Relaxed structures from a DFT study of Ir2Si (Pnma)

They can include metastable forms and reference structures, such as a clean host or a free molecule. Learned potentials proposed many of the starting structures, and made any amorphous part.

A crystal (Ir2Si), relaxed in rev-vdW-DF2:
{"group": "Pnma", "cell": {"a": 5.301, "b": 4.01, "c": 7.703}, "sites": [["Ir", "4c", 0.0228, 0.75, 0.1999], ["Ir", "4c", 0.1588, 0.75, 0.5749], ["Si", "4c", 0.2052, 0.75, 0.8995]]}
